Relaxed surfaces of Ca2CrSbO6 (P21/c)

Miller indices refer to the conventional cell with roughly a = 5.4 Å, b = 5.5 Å, c = 9.4 Å, beta = 125.0°. A slab's termination, or an adsorbate's site, needn't be the most stable one. Unless it was free, the lattice is the bulk crystal's, which may come from another functional.

A (10-1) slab with CO added as an adsorbate (1 C, 8 Ca, 4 Cr, 25 O and 4 Sb atoms, net moment 12 μB), relaxed in r2SCAN with the first 27 atoms held:
42
Lattice="5.5149 0 0 0 7.6916 0 0 0 25.3373" pbc="T T F"
O 3.743 3.795 6.426
O 3.76 0.122 6.459
O 0.199 5.797 6.831
Ca 2.648 5.868 7.003
Ca 2.621 1.911 7.268
Sb 5.346 3.954 7.444
Cr 5.278 7.674 7.395
O 0.214 1.991 7.531
O 1.605 4.171 8.379
O 1.672 7.432 8.453
O 4.464 4.207 9.13
O 4.514 7.447 9.107
O 2.958 1.96 9.558
Sb 2.779 0.038 10.051
Ca 5.312 1.96 10.084
Cr 2.768 3.874 10.069
Ca 0.334 5.822 10.05
O 2.634 5.812 10.535
O 1.159 0.41 11.149
O 1.138 3.527 11.166
O 3.895 0.397 11.671
O 3.916 3.514 11.688
O 5.392 5.804 12.302
Cr 0.011 0.05 12.769
Ca 2.555 1.964 12.753
Sb 0.022 3.886 12.786
Ca 3.091 5.794 12.787
O 0.2 1.962 13.272
O 1.702 7.395 13.7
O 1.72 4.191 13.785
O 4.415 4.176 14.389
O 4.37 7.443 14.448
O 2.964 1.919 15.225
Sb 2.596 7.665 15.371
Ca 5.391 2.03 15.549
Cr 2.606 3.918 15.503
Ca 5.456 5.746 15.778
O 2.969 5.856 16.013
O 1.005 0.156 16.403
O 0.994 3.8 16.398
C 3.15 3.654 17.49
O 3.167 3.559 18.617

A (10-1) slab with CO added as an adsorbate (1 C, 8 Ca, 4 Cr, 25 O and 4 Sb atoms, net moment 12 μB), relaxed in r2SCAN with the first 27 atoms held:
42
Lattice="5.5149 0 0 0 7.6916 0 0 0 25.3373" pbc="T T F"
O 3.743 3.795 6.426
O 3.76 0.122 6.459
O 0.199 5.797 6.831
Ca 2.648 5.868 7.003
Ca 2.621 1.911 7.268
Sb 5.346 3.954 7.444
Cr 5.278 7.674 7.395
O 0.214 1.991 7.531
O 1.605 4.171 8.379
O 1.672 7.432 8.453
O 4.464 4.207 9.13
O 4.514 7.447 9.107
O 2.958 1.96 9.558
Sb 2.779 0.038 10.051
Ca 5.312 1.96 10.084
Cr 2.768 3.874 10.069
Ca 0.334 5.822 10.05
O 2.634 5.812 10.535
O 1.159 0.41 11.149
O 1.138 3.527 11.166
O 3.895 0.397 11.671
O 3.916 3.514 11.688
O 5.392 5.804 12.302
Cr 0.011 0.05 12.769
Ca 2.555 1.964 12.753
Sb 0.022 3.886 12.786
Ca 3.091 5.794 12.787
O 0.198 1.963 13.276
O 1.759 4.164 13.727
O 1.709 7.414 13.702
O 4.435 4.183 14.39
O 4.367 7.439 14.466
O 2.982 1.932 15.295
Cr 2.53 3.936 15.434
Sb 2.59 7.662 15.388
Ca 5.38 2.008 15.561
Ca 5.404 5.747 15.865
O 2.931 5.815 16.004
O 0.998 0.147 16.415
O 1.021 3.779 16.388
C 0.323 5.416 18.53
O 0.853 5.145 19.486

A (10-1) slab (8 Ca, 4 Cr, 24 O and 4 Sb atoms, net moment 12 μB), relaxed in r2SCAN with the first 27 atoms held:
40
Lattice="5.5149 0 0 0 7.6916 0 0 0 25.3373" pbc="T T F"
O 3.743 3.795 6.426
O 3.76 0.122 6.459
O 0.199 5.797 6.831
Ca 2.648 5.868 7.003
Ca 2.621 1.911 7.268
Sb 5.346 3.954 7.444
Cr 5.278 7.674 7.395
O 0.214 1.991 7.531
O 1.605 4.171 8.379
O 1.672 7.432 8.453
O 4.464 4.207 9.13
O 4.514 7.447 9.107
O 2.958 1.96 9.558
Sb 2.779 0.038 10.051
Ca 5.312 1.96 10.084
Cr 2.768 3.874 10.069
Ca 0.334 5.822 10.05
O 2.634 5.812 10.535
O 1.159 0.41 11.149
O 1.138 3.527 11.166
O 3.895 0.397 11.671
O 3.916 3.514 11.688
O 5.392 5.804 12.302
Cr 0.011 0.05 12.769
Ca 2.555 1.964 12.753
Sb 0.022 3.886 12.786
Ca 3.091 5.794 12.787
O 0.201 1.964 13.278
O 1.754 4.171 13.731
O 1.706 7.408 13.707
O 4.429 4.183 14.383
O 4.364 7.443 14.458
O 2.975 1.931 15.308
Cr 2.523 3.941 15.441
Sb 2.59 7.66 15.392
Ca 5.379 2.011 15.57
Ca 5.408 5.744 15.835
O 2.954 5.816 16.004
O 0.989 0.128 16.412
O 1.003 3.8 16.377

A (10-1) slab (8 Ca, 4 Cr, 24 O and 4 Sb atoms, net moment 12 μB), relaxed in HSE06+D4 with the first 27 atoms held:
40
Lattice="5.5149 0 0 0 7.6916 0 0 0 25.3373" pbc="T T F"
O 3.743 3.795 6.426
O 3.76 0.122 6.459
O 0.199 5.797 6.831
Ca 2.648 5.868 7.003
Ca 2.621 1.911 7.268
Sb 5.346 3.954 7.444
Cr 5.278 7.674 7.395
O 0.214 1.991 7.531
O 1.605 4.171 8.379
O 1.672 7.432 8.453
O 4.464 4.207 9.13
O 4.514 7.447 9.107
O 2.958 1.96 9.558
Sb 2.779 0.038 10.051
Ca 5.312 1.96 10.084
Cr 2.768 3.874 10.069
Ca 0.334 5.822 10.05
O 2.634 5.812 10.535
O 1.159 0.41 11.149
O 1.138 3.527 11.166
O 3.895 0.397 11.671
O 3.916 3.514 11.688
O 5.392 5.804 12.302
Cr 0.011 0.05 12.769
Ca 2.555 1.964 12.753
Sb 0.022 3.886 12.786
Ca 3.091 5.794 12.787
O 0.204 1.967 13.274
O 1.752 4.171 13.712
O 1.71 7.41 13.685
O 4.428 4.18 14.372
O 4.364 7.453 14.451
O 2.976 1.914 15.294
Cr 2.526 3.946 15.413
Sb 2.593 7.662 15.352
Ca 5.391 2.015 15.556
Ca 5.412 5.746 15.808
O 2.957 5.836 15.964
O 1.007 3.808 16.346
O 1.01 0.129 16.378

A (10-1) slab with CO added as an adsorbate (1 C, 8 Ca, 4 Cr, 25 O and 4 Sb atoms, net moment 12 μB), relaxed in HSE06+D4 with the first 27 atoms held:
42
Lattice="5.5149 0 0 0 7.6916 0 0 0 25.3373" pbc="T T F"
O 3.743 3.795 6.426
O 3.76 0.122 6.459
O 0.199 5.797 6.831
Ca 2.648 5.868 7.003
Ca 2.621 1.911 7.268
Sb 5.346 3.954 7.444
Cr 5.278 7.674 7.395
O 0.214 1.991 7.531
O 1.605 4.171 8.379
O 1.672 7.432 8.453
O 4.464 4.207 9.13
O 4.514 7.447 9.107
O 2.958 1.96 9.558
Sb 2.779 0.038 10.051
Ca 5.312 1.96 10.084
Cr 2.768 3.874 10.069
Ca 0.334 5.822 10.05
O 2.634 5.812 10.535
O 1.159 0.41 11.149
O 1.138 3.527 11.166
O 3.895 0.397 11.671
O 3.916 3.514 11.688
O 5.392 5.804 12.302
Cr 0.011 0.05 12.769
Ca 2.555 1.964 12.753
Sb 0.022 3.886 12.786
Ca 3.091 5.794 12.787
O 0.203 1.966 13.268
O 1.704 7.397 13.683
O 1.718 4.192 13.757
O 4.419 4.175 14.377
O 4.372 7.452 14.44
O 2.971 1.91 15.221
Sb 2.602 7.668 15.337
Ca 5.405 2.032 15.538
Cr 2.602 3.926 15.464
Ca 5.46 5.75 15.754
O 2.968 5.867 15.969
O 1.027 0.157 16.375
O 1.003 3.807 16.372
C 3.1 3.657 17.496
O 3.095 3.553 18.615

A (10-1) slab (8 Ca, 4 Cr, 24 O and 4 Sb atoms, net moment 8 μB), relaxed in RPBE:
40
Lattice="5.6271 0 0 0 7.8466 0 0 0 25.5287" pbc="T T F"
O 3.448 4.064 7.477
O 3.578 0.216 7.78
O 0.064 6.299 7.97
Sb 5.245 4.153 8.198
Ca 2.407 6.002 8.341
Cr 5.06 0.041 8.593
O 0.193 1.59 8.611
Ca 2.455 2.231 8.628
O 1.852 4.274 9.894
O 1.741 7.432 9.976
O 4.656 4.215 10.137
O 4.647 7.486 10.296
O 3.149 1.959 10.802
Ca 0.471 5.778 11.245
Cr 3.009 3.991 11.317
Sb 2.951 0.013 11.435
Ca 5.568 2.01 11.411
O 2.928 5.887 11.975
O 1.402 3.56 12.557
O 1.442 0.523 12.657
O 4.255 3.486 12.872
O 4.215 0.449 12.972
O 0.115 5.968 13.553
Ca 2.755 1.999 14.117
Sb 0.138 3.996 14.093
Cr 0.195 0.018 14.212
Ca 3.284 6.077 14.283
O 0.336 2.049 14.727
O 1.834 4.369 15.233
O 1.842 7.641 15.391
O 4.554 4.423 15.553
O 4.665 7.581 15.635
Ca 5.269 1.778 16.901
O 3.007 2.419 16.918
Cr 2.246 3.968 16.936
Ca 5.221 5.853 17.188
Sb 2.431 7.702 17.331
O 2.877 5.556 17.559
O 0.764 3.793 17.748
O 0.635 7.791 18.052

A (10-1) slab with H added as an adsorbate (8 Ca, 4 Cr, 1 H, 24 O and 4 Sb atoms, net moment 9 μB), relaxed in RPBE with the first 27 atoms held:
41
Lattice="5.6271 0 0 0 7.8466 0 0 0 25.5287" pbc="T T F"
O 3.448 4.064 6.227
O 3.578 0.216 6.53
O 0.064 6.299 6.72
Sb 5.245 4.153 6.948
Ca 2.407 6.002 7.091
Cr 5.06 0.041 7.343
O 0.193 1.59 7.361
Ca 2.455 2.231 7.378
O 1.852 4.274 8.644
O 1.741 7.432 8.726
O 4.656 4.215 8.887
O 4.647 7.486 9.046
O 3.149 1.959 9.552
Ca 0.471 5.778 9.995
Cr 3.009 3.991 10.067
Sb 2.951 0.013 10.185
Ca 5.568 2.01 10.161
O 2.928 5.887 10.725
O 1.402 3.56 11.307
O 1.442 0.523 11.407
O 4.255 3.486 11.622
O 4.215 0.449 11.722
O 0.115 5.968 12.303
Sb 0.138 3.996 12.843
Ca 2.755 1.999 12.867
Cr 0.195 0.018 12.962
Ca 3.284 6.077 13.033
O 0.361 2.023 13.453
O 1.863 4.369 13.976
O 1.736 7.501 14.247
O 4.604 4.346 14.371
O 4.493 7.595 14.541
O 3.055 2.154 15.441
Ca 5.436 2.09 15.634
Cr 2.502 3.992 15.683
Sb 2.842 0.096 15.837
Ca 5.525 5.852 15.869
O 3.28 5.337 16.43
O 0.992 3.82 16.541
O 0.549 0.18 16.906
H 0.775 0.269 17.846

A (001) slab (4 Ca, 2 Cr, 12 O and 2 Sb atoms, net moment 6 μB), relaxed in r2SCAN+U with the first 10 atoms held:
20
Lattice="5.4037 0 0 0 5.518 0 0 0 21.1627" pbc="T T F"
Ca 2.661 0.267 8.522
O 3.207 2.612 8.536
Ca 0.086 3.026 8.533
O 4.944 5.371 8.52
O 1.137 1.631 10.099
O 1.638 4.373 10.088
Cr 0.03 0 10.451
Sb 2.732 2.759 10.451
O 3.826 1.145 10.815
O 4.327 3.887 10.804
O 3.824 1.13 6.296
O 4.389 3.877 6.285
Sb 5.379 0.02 6.651
Cr 2.829 2.797 6.659
O 1.203 1.543 6.97
O 1.564 4.336 6.964
Ca 0.082 2.401 12.192
Ca 2.594 5.262 12.183
O 0.423 0.169 12.357
O 2.319 2.902 12.372

A (001) slab (4 Ca, 2 Cr, 12 O and 2 Sb atoms, net moment 6 μB), relaxed in r2SCAN+U with the first 6 atoms held:
20
Lattice="5.4037 0 0 0 5.518 0 0 0 21.1627" pbc="T T F"
O 3.824 1.13 6.299
O 4.389 3.877 6.287
Sb 5.379 0.02 6.654
Cr 2.829 2.797 6.662
O 1.203 1.543 6.973
O 1.564 4.336 6.967
Ca 2.666 0.262 8.451
O 3.211 2.633 8.531
Ca 0.116 3.023 8.459
O 4.951 5.377 8.544
O 1.138 1.667 10.121
O 1.689 4.416 10.117
Sb 2.757 2.771 10.476
Cr 0.035 5.513 10.497
O 3.813 1.136 10.811
O 4.375 3.854 10.799
Ca 0.104 2.407 12.205
Ca 2.599 5.274 12.199
O 0.423 0.173 12.389
O 2.344 2.915 12.397

A (001) slab with H added as an adsorbate (4 Ca, 2 Cr, 1 H, 12 O and 2 Sb atoms, net moment 7 μB), relaxed in r2SCAN+U with the first 6 atoms held:
21
Lattice="5.4037 0 0 0 5.518 0 0 0 21.1627" pbc="T T F"
O 3.824 1.13 6.299
O 4.389 3.877 6.287
Sb 5.379 0.02 6.654
Cr 2.829 2.797 6.662
O 1.203 1.543 6.973
O 1.564 4.336 6.967
Ca 2.667 0.254 8.348
Ca 0.128 2.989 8.35
O 3.245 2.621 8.617
O 4.949 5.384 8.597
O 1.125 1.691 10.201
O 1.704 4.473 10.156
Cr 0.035 0.018 10.444
Sb 2.763 2.795 10.494
O 3.9 1.212 10.948
O 4.346 3.972 10.938
Ca 0.106 2.503 12.224
Ca 2.723 5.276 12.213
O 2.316 2.971 12.404
O 0.51 0.225 12.53
H 0.083 5.275 13.263

A (001) slab with H added as an adsorbate (4 Ca, 2 Cr, 1 H, 12 O and 2 Sb atoms, net moment 7 μB), relaxed in r2SCAN+U with the first 6 atoms held:
21
Lattice="5.4037 0 0 0 5.518 0 0 0 21.1627" pbc="T T F"
O 0.423 0.169 6.303
O 2.319 2.902 6.287
Ca 0.082 2.401 6.467
Ca 2.594 5.262 6.477
O 3.826 1.145 7.845
O 4.327 3.887 7.856
Cr 0.026 0.001 8.201
Sb 2.743 2.762 8.194
O 1.128 1.663 8.555
O 1.666 4.4 8.56
Ca 2.671 0.263 10.144
O 3.234 2.577 10.113
Ca 0.103 3.04 10.22
O 4.964 5.415 10.215
O 1.175 1.598 11.695
O 1.668 4.358 11.66
Cr 2.761 2.819 11.947
Sb 0.063 5.476 12.143
O 4.343 3.831 12.339
O 3.673 1.096 12.486
H 3.041 0.436 12.81

A (001) slab with H added as an adsorbate (4 Ca, 2 Cr, 1 H, 12 O and 2 Sb atoms, net moment 7 μB), relaxed in r2SCAN+U with the first 6 atoms held:
21
Lattice="5.4037 0 0 0 5.518 0 0 0 21.1627" pbc="T T F"
O 0.423 0.169 6.303
O 2.319 2.902 6.287
Ca 0.082 2.401 6.467
Ca 2.594 5.262 6.477
O 3.826 1.145 7.845
O 4.327 3.887 7.856
Sb 2.742 2.765 8.192
Cr 0.029 5.515 8.202
O 1.128 1.663 8.548
O 1.667 4.401 8.572
Ca 2.66 0.289 10.139
O 3.217 2.607 10.108
Ca 0.086 3.041 10.222
O 5.019 5.365 10.217
O 1.167 1.609 11.653
Cr 2.849 2.693 11.99
O 1.84 4.423 11.955
Sb 5.31 0.059 12.189
O 3.584 0.967 12.348
O 4.447 3.748 12.316
H 2.45 5.06 12.405

A (001) slab with H added as an adsorbate (4 Ca, 2 Cr, 1 H, 12 O and 2 Sb atoms, net moment 7 μB), relaxed in r2SCAN+U with the first 6 atoms held:
21
Lattice="5.4037 0 0 0 5.518 0 0 0 21.1627" pbc="T T F"
O 0.423 0.169 6.303
O 2.319 2.902 6.287
Ca 0.082 2.401 6.467
Ca 2.594 5.262 6.477
O 3.826 1.145 7.845
O 4.327 3.887 7.856
Cr 0.028 0.008 8.197
Sb 2.737 2.757 8.195
O 1.116 1.665 8.559
O 1.665 4.407 8.552
O 3.177 2.609 10.11
Ca 0.095 3.107 10.113
Ca 2.697 0.222 10.228
O 4.995 5.401 10.218
O 1.615 4.365 11.698
O 1.012 1.799 11.962
Cr 2.813 2.768 11.989
Sb 5.306 5.43 12.208
O 3.656 1.037 12.3
O 4.455 3.639 12.34
H 0.358 2.422 12.382

A (001) slab with H added as an adsorbate (4 Ca, 2 Cr, 1 H, 12 O and 2 Sb atoms, net moment 5 μB), relaxed in r2SCAN+U with the first 6 atoms held:
21
Lattice="5.4037 0 0 0 5.518 0 0 0 21.1627" pbc="T T F"
O 0.423 0.169 6.303
O 2.319 2.902 6.287
Ca 0.082 2.401 6.467
Ca 2.594 5.262 6.477
O 3.826 1.145 7.845
O 4.327 3.887 7.856
Sb 2.741 2.764 8.192
Cr 0.023 5.516 8.203
O 1.13 1.661 8.552
O 1.665 4.402 8.555
Ca 2.663 0.27 10.137
O 3.235 2.583 10.108
Ca 0.093 3.03 10.215
O 4.959 5.402 10.229
O 1.191 1.589 11.646
O 1.673 4.334 11.644
Cr 2.753 2.821 11.941
Sb 0.059 5.466 12.158
O 4.36 3.729 12.339
O 3.632 1.083 12.467
H 3.002 0.429 12.804

A (001) slab with H added as an adsorbate (4 Ca, 2 Cr, 1 H, 12 O and 2 Sb atoms, net moment 5 μB), relaxed in r2SCAN+U with the first 6 atoms held:
21
Lattice="5.4037 0 0 0 5.518 0 0 0 21.1627" pbc="T T F"
O 0.423 0.169 6.303
O 2.319 2.902 6.287
Ca 0.082 2.401 6.467
Ca 2.594 5.262 6.477
O 3.826 1.145 7.845
O 4.327 3.887 7.856
Cr 0.021 0.002 8.199
Sb 2.74 2.758 8.195
O 1.123 1.661 8.547
O 1.659 4.402 8.559
O 3.233 2.628 10.109
Ca 0.106 3.093 10.123
Ca 2.657 0.234 10.233
O 4.935 5.355 10.231
O 1.123 1.659 11.61
O 1.573 4.282 11.681
Cr 2.706 2.699 11.939
Sb 0.008 0.096 12.153
O 3.648 1.066 12.336
O 4.307 3.717 12.494
H 4.948 3.092 12.859

A (001) slab (4 Ca, 2 Cr, 12 O and 2 Sb atoms, net moment 6 μB), relaxed in r2SCAN+U with the first 6 atoms held:
20
Lattice="5.4037 0 0 0 5.518 0 0 0 21.1627" pbc="T T F"
O 0.423 0.169 6.303
O 2.319 2.902 6.287
Ca 0.082 2.401 6.467
Ca 2.594 5.262 6.477
O 3.826 1.145 7.845
O 4.327 3.887 7.856
Sb 2.743 2.762 8.204
Cr 0.026 5.507 8.182
O 1.13 1.66 8.575
O 1.669 4.404 8.575
O 3.203 2.627 10.15
O 4.938 5.369 10.126
Ca 2.647 0.248 10.244
Ca 0.114 3 10.246
O 1.545 4.326 11.75
O 1.201 1.529 11.751
Sb 5.362 0.016 12.006
Cr 2.827 2.794 12.024
O 3.826 1.135 12.377
O 4.372 3.888 12.403
